Relaxed crystal structures

Ni3Pa2O8 (C2/m), relaxed in r2SCAN+U:
{"group": "C2/m", "cell": {"a": 9.327, "b": 6.841, "c": 4.956, "beta": 91.13}, "sites": [["Ni", "2a", 0, 0, 0], ["Ni", "4h", 0, 0.2239, 0.5], ["Pa", "4i", 0.3066, 0, 0.0668], ["O", "4i", 0.1198, 0, 0.3304], ["O", "4i", 0.4416, 0, 0.7331], ["O", "8j", 0.1407, 0.2002, 0.8296]]}

NiTeO4 (P-421m), relaxed in r2SCAN+U:
{"group": "P-42_1m", "cell": {"a": 4.631, "c": 6.119}, "sites": [["Ni", "2c", 0, 0.5, 0.1221], ["Te", "2c", 0, 0.5, 0.6355], ["O", "4e", 0.3073, 0.8073, 0.1407], ["O", "4e", 0.3045, 0.8045, 0.6107]]}

NiMnO2 (Pnnm), relaxed in r2SCAN+U:
{"group": "Pnnm", "cell": {"a": 5.245, "b": 5.149, "c": 2.995}, "sites": [["Ni", "2a", 0, 0, 0], ["Mn", "2d", 0.5, 0, 0], ["O", "4g", 0.2649, 0.3383, 0]]}

NiUO4 (I41md), relaxed in r2SCAN+U:
{"group": "I4_1md", "cell": {"a": 7.055, "c": 6.181}, "sites": [["Ni", "4a", 0, 0, 0], ["U", "4a", 0, 0, 0.5125], ["O", "8b", 0, 0.306, -0.0043], ["O", "8b", 0, 0.3145, 0.5064]]}

MgNiO2 (Pnnm), relaxed in r2SCAN+U:
{"group": "Pnnm", "cell": {"a": 5.056, "b": 5.026, "c": 2.922}, "sites": [["Ni", "2a", 0, 0, 0], ["Mg", "2d", 0.5, 0, 0], ["O", "4g", 0.2501, 0.3337, 0]]}
